Relaxed structures from a DFT study of an adlayer of CH3O on Ni-terminated δ-Ni2Si(100) (axes b < a < c)

They can include metastable forms and reference structures, such as a clean host or a free molecule. Learned potentials proposed many of the starting structures, and made any amorphous part.

A slab (CH3Ni48OSi24), relaxed in rev-vdW-DF2 with the first 32 atoms held:
77
Lattice="10.2355 0 0 -0.551 10.2207 0 0 0 25" pbc="T T F"
Ni 0.311 1.679 6
Ni 7.85 4.234 6
Ni 5.154 6.789 6
Ni 2.457 9.344 6
Ni 4.737 0.949 6.646
Ni 2.041 3.504 6.646
Ni 9.58 6.059 6.646
Ni 6.883 8.614 6.646
Si 9.008 0.055 6.872
Si 6.311 2.61 6.872
Si 3.615 5.165 6.872
Si 0.918 7.72 6.872
Si 2.542 1.332 7.232
Si -0.155 3.887 7.232
Si 7.384 6.443 7.232
Si 4.687 8.998 7.232
Ni 8.507 2.226 7.459
Ni 5.81 4.782 7.459
Ni 3.114 7.337 7.459
Ni 0.417 9.892 7.459
Ni 6.777 0.401 8.104
Ni 4.081 2.956 8.104
Ni 1.384 5.511 8.104
Ni 8.923 8.067 8.104
Ni 0.762 2.154 8.508
Ni 8.3 4.709 8.508
Ni 5.604 7.264 8.508
Ni 2.907 9.819 8.508
Ni 9.268 0.329 9.154
Ni 6.571 2.884 9.154
Ni 3.874 5.439 9.154
Ni 1.178 7.994 9.154
Si 4.995 1.222 9.324
Si 2.299 3.775 9.319
Si 9.837 6.334 9.348
Si 7.144 8.886 9.346
Si 8.741 2.458 9.792
Si 6.035 5.018 9.79
Si 3.331 7.584 9.792
Si 0.639 10.125 9.78
Ni 2.779 1.581 9.925
Ni 0.077 4.134 9.912
Ni 7.61 6.68 9.925
Ni 4.922 9.243 9.91
Ni 7.189 0.839 10.535
Ni 1.798 5.944 10.536
Ni 9.318 8.483 10.52
Ni 4.5 3.401 10.555
Ni 7.886 4.255 11.048
Ni 5.173 6.825 11.047
Ni 0.38 1.722 11.071
Ni 2.5 9.422 11.075
Ni 4.702 0.973 11.548
Ni 2.061 3.468 11.545
Ni 9.552 6.015 11.577
Ni 6.843 8.583 11.573
Ni 8.496 2.18 12.214
Si 6.267 2.548 12.247
Si -0.141 3.85 12.237
Ni 5.783 4.752 12.221
Si 3.556 5.119 12.224
Si 7.356 6.412 12.249
Ni 3.068 7.326 12.213
Si 4.654 9.008 12.231
Ni 0.344 9.811 12.166
Si 2.457 1.263 12.283
Si 0.829 7.619 12.304
Si 8.364 10.182 12.297
Ni 6.721 0.372 12.89
Ni 1.362 5.451 12.89
Ni 8.864 8.005 12.898
Ni 4.09 2.97 12.97
O 2.83 1.695 13.929
H 4.059 0.176 14.702
C 3.177 0.773 14.985
H 2.322 0.108 15.174
H 3.399 1.367 15.879

A slab (CH3Ni48OSi24), relaxed in rev-vdW-DF2 with the first 32 atoms held:
77
Lattice="10.2355 0 0 -0.551 10.2207 0 0 0 25" pbc="T T F"
Ni 0.311 1.679 6
Ni 7.85 4.234 6
Ni 5.154 6.789 6
Ni 2.457 9.344 6
Ni 4.737 0.949 6.646
Ni 2.041 3.504 6.646
Ni 9.58 6.059 6.646
Ni 6.883 8.614 6.646
Si 9.008 0.055 6.872
Si 6.311 2.61 6.872
Si 3.615 5.165 6.872
Si 0.918 7.72 6.872
Si 2.542 1.332 7.232
Si -0.155 3.887 7.232
Si 7.384 6.443 7.232
Si 4.687 8.998 7.232
Ni 8.507 2.226 7.459
Ni 5.81 4.782 7.459
Ni 3.114 7.337 7.459
Ni 0.417 9.892 7.459
Ni 6.777 0.401 8.104
Ni 4.081 2.956 8.104
Ni 1.384 5.511 8.104
Ni 8.923 8.067 8.104
Ni 0.762 2.154 8.508
Ni 8.3 4.709 8.508
Ni 5.604 7.264 8.508
Ni 2.907 9.819 8.508
Ni 9.268 0.329 9.154
Ni 6.571 2.884 9.154
Ni 3.874 5.439 9.154
Ni 1.178 7.994 9.154
Si 4.997 1.226 9.354
Si 2.303 3.778 9.354
Si 9.834 6.336 9.362
Si 7.146 8.883 9.357
Si 8.725 2.47 9.79
Si 6.03 5.015 9.795
Si 3.349 7.566 9.792
Si 0.649 10.137 9.786
Ni 2.777 1.581 9.929
Ni 0.079 4.136 9.924
Ni 4.924 9.244 9.923
Ni 7.615 6.685 9.955
Ni 7.197 0.826 10.537
Ni 1.785 5.953 10.536
Ni 9.344 8.509 10.52
Ni 4.509 3.411 10.563
Ni 0.318 1.715 11.046
Ni 7.888 4.31 11.011
Ni 5.244 6.836 11.02
Ni 2.495 9.354 11.045
Ni 4.698 0.89 11.58
Ni 1.984 3.46 11.58
Ni 9.551 6.049 11.61
Ni 6.881 8.6 11.605
Ni 8.439 2.233 12.199
Ni 3.126 7.268 12.195
Ni 0.397 9.867 12.19
Si 8.947 0.036 12.304
Si 2.51 1.297 12.257
Si 6.199 2.507 12.258
Si -0.2 3.884 12.257
Ni 5.733 4.708 12.251
Si 3.512 5.045 12.263
Si 0.901 7.654 12.291
Si 4.691 8.952 12.26
Si 7.421 6.501 12.353
Ni 6.732 0.364 12.909
Ni 4 2.869 12.919
Ni 1.343 5.464 12.906
Ni 8.964 8.107 12.882
O 6.679 5.773 13.728
H 8.02 4.354 14.5
C 7.356 5.165 14.844
H 7.944 5.93 15.37
H 6.584 4.755 15.507

A slab (CH3Ni48OSi24), relaxed in rev-vdW-DF2 with the first 32 atoms held:
77
Lattice="10.2355 0 0 -0.551 10.2207 0 0 0 25" pbc="T T F"
Ni 0.311 1.679 6
Ni 7.85 4.234 6
Ni 5.154 6.789 6
Ni 2.457 9.344 6
Ni 4.737 0.949 6.646
Ni 2.041 3.504 6.646
Ni 9.58 6.059 6.646
Ni 6.883 8.614 6.646
Si 9.008 0.055 6.872
Si 6.311 2.61 6.872
Si 3.615 5.165 6.872
Si 0.918 7.72 6.872
Si 2.542 1.332 7.232
Si -0.155 3.887 7.232
Si 7.384 6.443 7.232
Si 4.687 8.998 7.232
Ni 8.507 2.226 7.459
Ni 5.81 4.782 7.459
Ni 3.114 7.337 7.459
Ni 0.417 9.892 7.459
Ni 6.777 0.401 8.104
Ni 4.081 2.956 8.104
Ni 1.384 5.511 8.104
Ni 8.923 8.067 8.104
Ni 0.762 2.154 8.508
Ni 8.3 4.709 8.508
Ni 5.604 7.264 8.508
Ni 2.907 9.819 8.508
Ni 9.268 0.329 9.154
Ni 6.571 2.884 9.154
Ni 3.874 5.439 9.154
Ni 1.178 7.994 9.154
Si 4.998 1.22 9.348
Si 2.297 3.776 9.319
Si 9.838 6.331 9.323
Si 7.14 8.89 9.346
Si 8.728 2.461 9.78
Si 6.046 5.012 9.793
Si 3.337 7.574 9.79
Si 0.635 10.138 9.792
Ni 2.775 1.577 9.912
Ni 0.081 4.138 9.924
Ni 7.616 6.69 9.91
Ni 4.912 9.236 9.925
Ni 7.171 0.818 10.52
Ni 4.491 3.393 10.536
Ni 9.338 8.501 10.535
Ni 1.805 5.954 10.556
Ni 5.188 6.811 11.047
Ni 2.475 9.381 11.048
Ni 0.351 1.749 11.071
Ni 7.926 4.281 11.075
Ni 2.004 3.522 11.546
Ni 9.605 6.026 11.548
Ni 4.694 0.919 11.577
Ni 6.854 8.573 11.573
Si 2.503 1.344 12.237
Ni 8.43 2.149 12.166
Ni 5.802 4.736 12.213
Si 3.572 5.104 12.224
Si 7.396 6.41 12.23
Ni 3.085 7.308 12.222
Si 0.858 7.673 12.247
Si 4.659 8.968 12.249
Ni 0.371 9.879 12.214
Si 6.215 2.515 12.304
Si 10.016 3.799 12.282
Si 8.369 10.178 12.297
Ni 6.718 0.339 12.898
Ni 4.022 2.931 12.891
Ni 8.896 8.009 12.89
Ni 1.397 5.522 12.971
O 0.189 4.195 13.929
H 8.823 5.325 14.688
C 9.481 4.49 14.981
H 8.877 3.593 15.181
H -0.178 4.765 15.872

A slab (CH3Ni48OSi24), relaxed in rev-vdW-DF2 with the first 32 atoms held:
77
Lattice="10.2355 0 0 -0.551 10.2207 0 0 0 25" pbc="T T F"
Ni 0.311 1.679 6
Ni 7.85 4.234 6
Ni 5.154 6.789 6
Ni 2.457 9.344 6
Ni 4.737 0.949 6.646
Ni 2.041 3.504 6.646
Ni 9.58 6.059 6.646
Ni 6.883 8.614 6.646
Si 9.008 0.055 6.872
Si 6.311 2.61 6.872
Si 3.615 5.165 6.872
Si 0.918 7.72 6.872
Si 2.542 1.332 7.232
Si -0.155 3.887 7.232
Si 7.384 6.443 7.232
Si 4.687 8.998 7.232
Ni 8.507 2.226 7.459
Ni 5.81 4.782 7.459
Ni 3.114 7.337 7.459
Ni 0.417 9.892 7.459
Ni 6.777 0.401 8.104
Ni 4.081 2.956 8.104
Ni 1.384 5.511 8.104
Ni 8.923 8.067 8.104
Ni 0.762 2.154 8.508
Ni 8.3 4.709 8.508
Ni 5.604 7.264 8.508
Ni 2.907 9.819 8.508
Ni 9.268 0.329 9.154
Ni 6.571 2.884 9.154
Ni 3.874 5.439 9.154
Ni 1.178 7.994 9.154
Si 4.995 1.224 9.348
Si 2.302 3.775 9.346
Si 9.837 6.332 9.323
Si 7.141 8.885 9.319
Si 8.724 2.474 9.793
Si 6.032 5.015 9.78
Si 3.347 7.568 9.792
Si 0.642 10.128 9.79
Ni 2.767 1.569 9.925
Ni 0.079 4.133 9.91
Ni 7.621 6.692 9.924
Ni 4.919 9.244 9.912
Ni 7.192 0.834 10.536
Ni 4.475 3.372 10.52
Ni 1.796 5.95 10.535
Ni 9.342 8.511 10.555
Ni 0.331 1.715 11.047
Ni 2.493 9.365 11.049
Ni 7.893 4.312 11.075
Ni 5.222 6.833 11.071
Ni 9.545 6.083 11.547
Ni 6.903 8.578 11.545
Ni 4.71 0.904 11.577
Ni 2.001 3.473 11.573
Si 8.949 0.009 12.224
Si 2.514 1.302 12.249
Ni 8.461 2.215 12.213
Si -0.188 3.897 12.23
Ni 5.736 4.701 12.166
Ni 3.103 7.29 12.214
Si 0.874 7.658 12.247
Si 4.701 8.96 12.237
Ni 0.389 9.862 12.222
Si 6.222 2.508 12.304
Si 3.521 5.071 12.297
Si 7.299 6.373 12.281
Ni 6.755 0.341 12.891
Ni 4.021 2.894 12.898
Ni 1.327 5.482 12.89
Ni 8.932 8.08 12.971
O 7.672 6.803 13.929
H 8.888 5.268 14.691
C 8.015 5.876 14.98
H 7.154 5.222 15.177
H 8.254 6.467 15.874

A slab (C3H9Ni48O3Si24), relaxed in rev-vdW-DF2 with the first 32 atoms held:
87
Lattice="10.2355 0 0 -0.551 10.2207 0 0 0 25" pbc="T T F"
Ni 0.311 1.679 6
Ni 7.85 4.234 6
Ni 5.154 6.789 6
Ni 2.457 9.344 6
Ni 4.737 0.949 6.646
Ni 2.041 3.504 6.646
Ni 9.58 6.059 6.646
Ni 6.883 8.614 6.646
Si 9.008 0.055 6.872
Si 6.311 2.61 6.872
Si 3.615 5.165 6.872
Si 0.918 7.72 6.872
Si 2.542 1.332 7.232
Si -0.155 3.887 7.232
Si 7.384 6.443 7.232
Si 4.687 8.998 7.232
Ni 8.507 2.226 7.459
Ni 5.81 4.782 7.459
Ni 3.114 7.337 7.459
Ni 0.417 9.892 7.459
Ni 6.777 0.401 8.104
Ni 4.081 2.956 8.104
Ni 1.384 5.511 8.104
Ni 8.923 8.067 8.104
Ni 0.762 2.154 8.508
Ni 8.3 4.709 8.508
Ni 5.604 7.264 8.508
Ni 2.907 9.819 8.508
Ni 9.268 0.329 9.154
Ni 6.571 2.884 9.154
Ni 3.874 5.439 9.154
Ni 1.178 7.994 9.154
Si 4.995 1.218 9.328
Si 2.295 3.776 9.321
Si 9.836 6.326 9.319
Si 7.134 8.882 9.286
Si 8.723 2.471 9.783
Si 6.034 5.016 9.784
Si 3.34 7.565 9.782
Si 0.647 10.132 9.795
Ni 2.77 1.571 9.891
Ni 0.074 4.127 9.918
Ni 7.618 6.69 9.908
Ni 4.914 9.239 9.912
Ni 7.175 0.82 10.531
Ni 4.471 3.365 10.517
Ni 1.771 5.934 10.536
Ni 9.341 8.5 10.548
Ni 0.339 1.734 11.077
Ni 7.899 4.308 11.097
Ni 5.218 6.84 11.09
Ni 2.514 9.374 11.076
Ni 1.995 3.502 11.54
Ni 9.549 6.058 11.541
Ni 6.887 8.607 11.497
Ni 4.743 0.889 11.551
Si 8.965 0 12.177
Si 2.533 1.317 12.201
Ni 8.429 2.175 12.174
Ni 5.74 4.703 12.167
Ni 3.058 7.256 12.173
Si 0.852 7.661 12.218
Ni 0.402 9.868 12.225
Si 6.217 2.513 12.292
Si 9.991 3.841 12.269
Si 3.532 5.068 12.287
Si 7.295 6.396 12.268
Si 4.659 8.886 12.267
Ni 6.804 0.367 12.947
Ni 4.023 2.893 12.875
Ni 8.923 8.088 12.946
Ni 1.359 5.52 12.95
O 0.119 4.232 13.943
O 7.593 6.902 13.907
O 5.086 9.242 13.925
H 1.398 2.713 14.626
H 4.042 0.162 14.678
C 0.508 3.278 14.951
H 8.69 5.47 14.976
C 4.144 9.545 14.973
H 9.911 2.583 15.132
C 7.769 6.062 15.066
H 6.9 5.393 15.157
H 3.533 8.652 15.174
H 0.741 3.84 15.866
H 7.823 6.723 15.941
H 4.721 9.819 15.866

A slab (C3H9Ni48O3Si24), relaxed in rev-vdW-DF2 with the first 32 atoms held:
87
Lattice="10.2355 0 0 -0.551 10.2207 0 0 0 25" pbc="T T F"
Ni 0.311 1.679 6
Ni 7.85 4.234 6
Ni 5.154 6.789 6
Ni 2.457 9.344 6
Ni 4.737 0.949 6.646
Ni 2.041 3.504 6.646
Ni 9.58 6.059 6.646
Ni 6.883 8.614 6.646
Si 9.008 0.055 6.872
Si 6.311 2.61 6.872
Si 3.615 5.165 6.872
Si 0.918 7.72 6.872
Si 2.542 1.332 7.232
Si -0.155 3.887 7.232
Si 7.384 6.443 7.232
Si 4.687 8.998 7.232
Ni 8.507 2.226 7.459
Ni 5.81 4.782 7.459
Ni 3.114 7.337 7.459
Ni 0.417 9.892 7.459
Ni 6.777 0.401 8.104
Ni 4.081 2.956 8.104
Ni 1.384 5.511 8.104
Ni 8.923 8.067 8.104
Ni 0.762 2.154 8.508
Ni 8.3 4.709 8.508
Ni 5.604 7.264 8.508
Ni 2.907 9.819 8.508
Ni 9.268 0.329 9.154
Ni 6.571 2.884 9.154
Ni 3.874 5.439 9.154
Ni 1.178 7.994 9.154
Si 4.992 1.218 9.292
Si 2.299 3.777 9.339
Si 7.144 8.877 9.35
Si 9.83 6.335 9.362
Si 8.74 2.462 9.791
Si 6.023 5.027 9.795
Si 3.341 7.571 9.782
Si 0.654 10.13 9.775
Ni 2.78 1.586 9.916
Ni 0.073 4.131 9.908
Ni 7.608 6.676 9.946
Ni 4.929 9.247 9.916
Ni 7.203 0.829 10.548
Ni 1.767 5.928 10.518
Ni 9.315 8.488 10.503
Ni 4.499 3.415 10.575
Ni 7.875 4.285 11.01
Ni 5.236 6.87 11.049
Ni 0.354 1.708 11.075
Ni 2.532 9.386 11.088
Ni 4.738 0.931 11.505
Ni 2.03 3.43 11.563
Ni 9.531 6.034 11.607
Ni 6.845 8.642 11.597
Si 6.253 2.561 12.124
Ni 0.374 9.817 12.138
Ni 8.472 2.224 12.219
Si -0.175 3.867 12.228
Ni 5.723 4.735 12.242
Ni 3.077 7.24 12.155
Si 8.949 0.029 12.288
Si 2.516 1.215 12.274
Si 3.509 5.044 12.254
Si 7.39 6.513 12.338
Si 0.869 7.623 12.316
Si 4.605 8.941 12.288
Ni 1.34 5.438 12.892
Ni 8.931 8.101 12.868
Ni 6.757 0.456 12.961
Ni 4.09 2.895 12.974
O 6.683 5.769 13.741
O 2.93 1.549 13.941
O 4.911 9.458 13.929
H 8.036 4.314 14.418
H 1.3 2.656 14.673
C 7.399 5.126 14.808
H 6.207 8.097 14.863
C 1.979 1.844 14.983
C 5.24 8.594 15.036
H 4.451 7.834 15.147
H 1.396 0.937 15.201
H 8.027 5.868 15.326
H 6.653 4.709 15.498
H 2.546 2.153 15.871
H 5.292 9.22 15.936

A slab (C3H9Ni48O3Si24), relaxed in rev-vdW-DF2 with the first 32 atoms held:
87
Lattice="10.2355 0 0 -0.551 10.2207 0 0 0 25" pbc="T T F"
Ni 0.311 1.679 6
Ni 7.85 4.234 6
Ni 5.154 6.789 6
Ni 2.457 9.344 6
Ni 4.737 0.949 6.646
Ni 2.041 3.504 6.646
Ni 9.58 6.059 6.646
Ni 6.883 8.614 6.646
Si 9.008 0.055 6.872
Si 6.311 2.61 6.872
Si 3.615 5.165 6.872
Si 0.918 7.72 6.872
Si 2.542 1.332 7.232
Si -0.155 3.887 7.232
Si 7.384 6.443 7.232
Si 4.687 8.998 7.232
Ni 8.507 2.226 7.459
Ni 5.81 4.782 7.459
Ni 3.114 7.337 7.459
Ni 0.417 9.892 7.459
Ni 6.777 0.401 8.104
Ni 4.081 2.956 8.104
Ni 1.384 5.511 8.104
Ni 8.923 8.067 8.104
Ni 0.762 2.154 8.508
Ni 8.3 4.709 8.508
Ni 5.604 7.264 8.508
Ni 2.907 9.819 8.508
Ni 9.268 0.329 9.154
Ni 6.571 2.884 9.154
Ni 3.874 5.439 9.154
Ni 1.178 7.994 9.154
Si 4.99 1.219 9.34
Si 2.298 3.771 9.345
Si 9.84 6.328 9.318
Si 7.138 8.889 9.325
Si 8.737 2.452 9.782
Si 6.045 5.031 9.793
Si 3.331 7.574 9.781
Si 0.637 10.13 9.796
Ni 2.772 1.572 9.934
Ni 0.077 4.128 9.924
Ni 7.622 6.693 9.893
Ni 4.916 9.239 9.925
Ni 7.156 0.824 10.536
Ni 4.494 3.389 10.514
Ni 1.788 5.918 10.535
Ni 9.34 8.514 10.552
Ni 0.404 1.744 11.041
Ni 2.496 9.42 11.035
Ni 7.905 4.247 11.074
Ni 5.168 6.846 11.078
Ni 9.571 5.991 11.535
Ni 6.818 8.6 11.543
Ni 4.73 0.918 11.583
Ni 2.021 3.51 11.589
Ni 8.483 2.118 12.16
Si 6.282 2.553 12.242
Ni 5.791 4.762 12.194
Si 7.371 6.415 12.205
Ni 3.017 7.302 12.167
Si 0.806 7.638 12.2
Ni 0.329 9.828 12.239
Si 2.59 1.384 12.332
Si 10.019 3.789 12.297
Si 3.559 5.131 12.288
Si 4.581 8.943 12.294
Si 8.356 10.146 12.261
Ni 4.12 2.987 12.862
Ni 8.849 7.975 12.887
Ni 6.767 0.399 12.97
Ni 1.367 5.523 12.967
O 1.835 0.668 13.72
O 0.101 4.276 13.946
O 4.995 9.332 13.957
H 2.385 9.293 14.512
H 6.287 7.826 14.647
C 2.494 0.03 14.829
H 1.478 3.009 14.892
C 0.46 3.4 15.034
C 5.386 8.377 14.962
H 9.983 2.563 15.077
H 4.561 7.667 15.127
H 3.288 0.686 15.217
H 1.182 10.072 15.6
H 5.596 8.935 15.884
H 0.407 3.99 15.959

A slab (C3H9Ni48O3Si24), relaxed in rev-vdW-DF2 with the first 32 atoms held:
87
Lattice="10.2355 0 0 -0.551 10.2207 0 0 0 25" pbc="T T F"
Ni 0.311 1.679 6
Ni 7.85 4.234 6
Ni 5.154 6.789 6
Ni 2.457 9.344 6
Ni 4.737 0.949 6.646
Ni 2.041 3.504 6.646
Ni 9.58 6.059 6.646
Ni 6.883 8.614 6.646
Si 9.008 0.055 6.872
Si 6.311 2.61 6.872
Si 3.615 5.165 6.872
Si 0.918 7.72 6.872
Si 2.542 1.332 7.232
Si -0.155 3.887 7.232
Si 7.384 6.443 7.232
Si 4.687 8.998 7.232
Ni 8.507 2.226 7.459
Ni 5.81 4.782 7.459
Ni 3.114 7.337 7.459
Ni 0.417 9.892 7.459
Ni 6.777 0.401 8.104
Ni 4.081 2.956 8.104
Ni 1.384 5.511 8.104
Ni 8.923 8.067 8.104
Ni 0.762 2.154 8.508
Ni 8.3 4.709 8.508
Ni 5.604 7.264 8.508
Ni 2.907 9.819 8.508
Ni 9.268 0.329 9.154
Ni 6.571 2.884 9.154
Ni 3.874 5.439 9.154
Ni 1.178 7.994 9.154
Si 4.999 1.218 9.325
Si 2.297 3.78 9.329
Si 9.831 6.329 9.332
Si 7.139 8.881 9.342
Si 8.721 2.467 9.781
Si 6.032 5.015 9.797
Si 3.341 7.564 9.783
Si 0.653 10.142 9.793
Ni 2.78 1.584 9.893
Ni 0.075 4.131 9.921
Ni 7.611 6.684 9.932
Ni 4.916 9.237 9.925
Ni 7.18 0.799 10.536
Ni 1.767 5.937 10.537
Ni 9.332 8.502 10.513
Ni 4.503 3.4 10.555
Ni 7.902 4.328 11.034
Ni 5.231 6.831 11.038
Ni 0.323 1.742 11.076
Ni 2.513 9.357 11.079
Ni 4.728 0.881 11.54
Ni 1.971 3.498 11.546
Ni 9.584 6.044 11.572
Ni 6.856 8.599 11.587
Si 8.951 0.02 12.248
Si 2.52 1.316 12.2
Ni 8.401 2.194 12.156
Ni 5.748 4.692 12.246
Si 3.532 5.042 12.246
Ni 3.088 7.232 12.169
Ni 0.398 9.877 12.193
Si 6.189 2.503 12.253
Si 9.958 3.844 12.292
Si 7.445 6.484 12.336
Si 0.892 7.669 12.255
Si 4.64 8.885 12.295
Ni 3.996 2.87 12.892
Ni 8.959 8.106 12.86
Ni 6.773 0.391 12.968
Ni 1.379 5.507 12.971
O 6.791 5.679 13.72
O 0.116 4.248 13.948
O 5.006 9.319 13.958
H 5.193 6.751 14.545
H 3.949 0.272 14.627
H 1.337 2.692 14.656
C 6.146 6.291 14.85
C 0.471 3.298 14.971
C 4.033 9.656 14.964
H 9.845 2.641 15.165
H 3.403 8.776 15.166
H 6.805 7.06 15.28
H 5.958 5.496 15.585
H 0.725 3.866 15.875
H 4.58 9.948 15.87

A slab (C4H12Ni48O4Si24), relaxed in rev-vdW-DF2 with the first 32 atoms held:
92
Lattice="10.2355 0 0 -0.551 10.2207 0 0 0 25" pbc="T T F"
Ni 0.311 1.679 6
Ni 7.85 4.234 6
Ni 5.154 6.789 6
Ni 2.457 9.344 6
Ni 4.737 0.949 6.646
Ni 2.041 3.504 6.646
Ni 9.58 6.059 6.646
Ni 6.883 8.614 6.646
Si 9.008 0.055 6.872
Si 6.311 2.61 6.872
Si 3.615 5.165 6.872
Si 0.918 7.72 6.872
Si 2.542 1.332 7.232
Si -0.155 3.887 7.232
Si 7.384 6.443 7.232
Si 4.687 8.998 7.232
Ni 8.507 2.226 7.459
Ni 5.81 4.782 7.459
Ni 3.114 7.337 7.459
Ni 0.417 9.892 7.459
Ni 6.777 0.401 8.104
Ni 4.081 2.956 8.104
Ni 1.384 5.511 8.104
Ni 8.923 8.067 8.104
Ni 0.762 2.154 8.508
Ni 8.3 4.709 8.508
Ni 5.604 7.264 8.508
Ni 2.907 9.819 8.508
Ni 9.268 0.329 9.154
Ni 6.571 2.884 9.154
Ni 3.874 5.439 9.154
Ni 1.178 7.994 9.154
Si 4.991 1.216 9.304
Si 2.294 3.77 9.304
Si 9.833 6.326 9.304
Si 7.136 8.881 9.304
Si 8.73 2.463 9.783
Si 6.034 5.018 9.783
Si 3.337 7.573 9.783
Si 0.64 10.128 9.783
Ni 2.77 1.572 9.904
Ni 0.074 4.127 9.904
Ni 7.612 6.682 9.904
Ni 4.916 9.237 9.904
Ni 7.171 0.816 10.531
Ni 4.474 3.371 10.531
Ni 1.778 5.926 10.531
Ni 9.317 8.482 10.531
Ni 0.362 1.734 11.094
Ni 7.901 4.29 11.094
Ni 5.204 6.844 11.094
Ni 2.508 9.4 11.094
Ni 4.719 0.929 11.519
Ni 2.022 3.484 11.518
Ni 9.562 6.04 11.519
Ni 6.864 8.595 11.518
Ni 8.445 2.158 12.171
Si 6.239 2.529 12.221
Ni 5.749 4.714 12.172
Si 3.542 5.084 12.22
Ni 3.052 7.268 12.171
Si 0.846 7.639 12.222
Ni 0.356 9.824 12.172
Si 8.384 10.194 12.22
Si 2.472 1.27 12.255
Si 10.01 3.826 12.254
Si 7.314 6.381 12.255
Si 4.617 8.936 12.254
Ni 6.773 0.387 12.935
Ni 4.077 2.944 12.934
Ni 1.38 5.497 12.935
Ni 8.919 8.055 12.935
O 2.814 1.689 13.922
O 0.118 4.239 13.921
O 7.656 6.799 13.921
O 4.96 9.35 13.921
H 0.163 2.289 14.687
H 7.686 4.856 14.703
H 5.005 7.4 14.688
H 2.295 9.966 14.704
C 3.076 0.779 15.008
C 0.367 3.323 15.005
C 7.917 5.888 15.007
C 5.21 8.434 15.006
H 4.132 0.848 15.299
H 1.413 3.41 15.325
H 8.973 5.957 15.299
H 6.257 8.52 15.324
H 9.928 3.592 15.833
H 4.537 8.704 15.835
H 2.429 1.067 15.851
H 7.269 6.177 15.85

A slab (C4H12Ni48O4Si24), relaxed in rev-vdW-DF2 with the first 32 atoms held:
92
Lattice="10.2355 0 0 -0.551 10.2207 0 0 0 25" pbc="T T F"
Ni 0.311 1.679 6
Ni 7.85 4.234 6
Ni 5.154 6.789 6
Ni 2.457 9.344 6
Ni 4.737 0.949 6.646
Ni 2.041 3.504 6.646
Ni 9.58 6.059 6.646
Ni 6.883 8.614 6.646
Si 9.008 0.055 6.872
Si 6.311 2.61 6.872
Si 3.615 5.165 6.872
Si 0.918 7.72 6.872
Si 2.542 1.332 7.232
Si -0.155 3.887 7.232
Si 7.384 6.443 7.232
Si 4.687 8.998 7.232
Ni 8.507 2.226 7.459
Ni 5.81 4.782 7.459
Ni 3.114 7.337 7.459
Ni 0.417 9.892 7.459
Ni 6.777 0.401 8.104
Ni 4.081 2.956 8.104
Ni 1.384 5.511 8.104
Ni 8.923 8.067 8.104
Ni 0.762 2.154 8.508
Ni 8.3 4.709 8.508
Ni 5.604 7.264 8.508
Ni 2.907 9.819 8.508
Ni 9.268 0.329 9.154
Ni 6.571 2.884 9.154
Ni 3.874 5.439 9.154
Ni 1.178 7.994 9.154
Si 4.988 1.218 9.334
Si 2.298 3.767 9.34
Si 9.837 6.327 9.308
Si 7.136 8.885 9.312
Si 8.733 2.463 9.783
Si 6.043 5.029 9.777
Si 3.34 7.571 9.78
Si 0.638 10.13 9.793
Ni 2.766 1.565 9.929
Ni 0.08 4.129 9.916
Ni 7.624 6.696 9.907
Ni 4.917 9.242 9.917
Ni 7.162 0.822 10.535
Ni 4.477 3.369 10.499
Ni 1.786 5.92 10.531
Ni 9.341 8.517 10.57
Ni 0.391 1.742 11.041
Ni 2.502 9.408 11.034
Ni 7.908 4.277 11.097
Ni 5.192 6.851 11.094
Ni 9.554 6.029 11.522
Ni 6.85 8.589 11.527
Ni 4.732 0.909 11.576
Ni 2.016 3.501 11.581
Ni 5.753 4.723 12.138
Ni 8.477 2.139 12.164
Si 6.272 2.536 12.249
Ni 3.035 7.294 12.168
Si 0.831 7.648 12.158
Ni 0.341 9.832 12.234
Si 8.374 10.172 12.191
Si 2.584 1.368 12.326
Si 10.019 3.812 12.279
Si 3.543 5.117 12.297
Si 7.311 6.378 12.259
Si 4.601 8.934 12.285
Ni 4.105 2.969 12.854
Ni 1.358 5.537 12.948
Ni 6.791 0.384 12.959
Ni 8.905 8.027 12.959
O 1.837 0.657 13.728
O 0.112 4.281 13.94
O 7.644 6.777 13.932
O 4.998 9.347 13.943
H 2.388 9.269 14.489
H 7.676 4.828 14.697
H 4.998 7.413 14.747
C 2.506 0.006 14.82
H 1.529 3.027 14.842
H 10.048 2.533 15.035
C 0.503 3.39 15.003
C 7.884 5.86 15.017
C 5.256 8.444 15.036
H 3.308 0.655 15.205
H 8.93 5.939 15.339
H 6.318 8.493 15.31
H 1.203 10.043 15.601
H 7.21 6.134 15.844
H 0.45 3.957 15.944
H 4.631 8.759 15.886
